Relaxed structures: Cu2SnCl6

In Cu2SnCl6, every Sn atom was replaced by Ge or Zr. Each began in the structure of Cu2SnCl6, and the atoms and the lattice relaxed within its symmetry.

Cu2SnCl6 (R-3), relaxed in LDA (SIESTA):
{"group": "R-3", "cell": {"a": 6.21, "c": 16.662}, "sites": [["Cl", "18f", 0.0106, 0.6522, 0.249], ["Cu", "6c", 0, 0, 0.2694], ["Sn", "3a", 0, 0, 0]]}

Cu2GeCl6 (R-3), relaxed in rVV10 (our DFT code):
{"group": "R-3", "cell": {"a": 6.266, "c": 17.454}, "sites": [["Cl", "18f", 0.0089, 0.6472, 0.7476], ["Cu", "6c", 0, 0, 0.2574], ["Ge", "3a", 0, 0, 0]]}

Cu2GeCl6 (R-3), relaxed in r2SCAN+D3(BJ) (our DFT code):
{"group": "R-3", "cell": {"a": 6.178, "c": 17.218}, "sites": [["Cl", "18f", 0.0164, 0.6502, 0.746], ["Cu", "6c", 0, 0, 0.2625], ["Ge", "3a", 0, 0, 0]]}

Cu2GeCl6 (R-3), relaxed in LDA (SIESTA):
{"group": "R-3", "cell": {"a": 6.049, "c": 16.292}, "sites": [["Cl", "18f", 0.0029, 0.6481, 0.7492], ["Cu", "6c", 0, 0, 0.3016], ["Ge", "3a", 0, 0, 0]]}

Cu2ZrCl6 (R-3), relaxed in rVV10 (our DFT code):
{"group": "R-3", "cell": {"a": 6.362, "c": 17.88}, "sites": [["Cl", "18f", 0.0057, 0.6482, 0.7496], ["Cu", "6c", 0, 0, 0.2524], ["Zr", "3a", 0, 0, 0]]}

Cu2ZrCl6 (R-3), relaxed in r2SCAN+D3(BJ) (our DFT code):
{"group": "R-3", "cell": {"a": 6.316, "c": 17.776}, "sites": [["Cl", "18f", 0.0082, 0.3559, 0.749], ["Cu", "6c", 0, 0, 0.2541], ["Zr", "3a", 0, 0, 0]]}

Cu2ZrCl6 (R-3), relaxed in LDA (SIESTA):
{"group": "R-3", "cell": {"a": 6.143, "c": 16.96}, "sites": [["Cl", "18f", 0.0038, 0.6428, 0.2484], ["Cu", "6c", 0, 0, 0.2597], ["Zr", "3a", 0, 0, 0]]}

Cu2GeCl6 (R-3), held on the lattice of Cu2SnCl6, relaxed in HSE06+D3 (VASP):
{"group": "R-3", "cell": {"a": 6.405, "c": 18.332}, "sites": [["Cl", "18f", 0.0029, 0.7069, 0.926], ["Cu", "6c", 0, 0, 0.271], ["Ge", "3a", 0, 0, 0]]}

Cu2GeCl6 (R-3), held on the lattice of Cu2SnCl6, relaxed in rVV10 (our DFT code):
{"group": "R-3", "cell": {"a": 6.396, "c": 17.816}, "sites": [["Cl", "18f", 0.0086, 0.3159, 0.0794], ["Cu", "6c", 0, 0, 0.2606], ["Ge", "3a", 0, 0, 0]]}

Cu2GeCl6 (R-3), held on the lattice of Cu2SnCl6, relaxed in r2SCAN+D3(BJ) (our DFT code):
{"group": "R-3", "cell": {"a": 6.32, "c": 17.65}, "sites": [["Cl", "18f", 0.0039, 0.6972, 0.0774], ["Cu", "6c", 0, 0, 0.2662], ["Ge", "3a", 0, 0, 0]]}

Cu2GeCl6 (R-3), held on the lattice of Cu2SnCl6, relaxed in LDA (SIESTA):
{"group": "R-3", "cell": {"a": 6.209, "c": 16.681}, "sites": [["Cl", "18f", 0.01, 0.6549, 0.7465], ["Cu", "6c", 0, 0, 0.2939], ["Ge", "3a", 0, 0, 0]]}
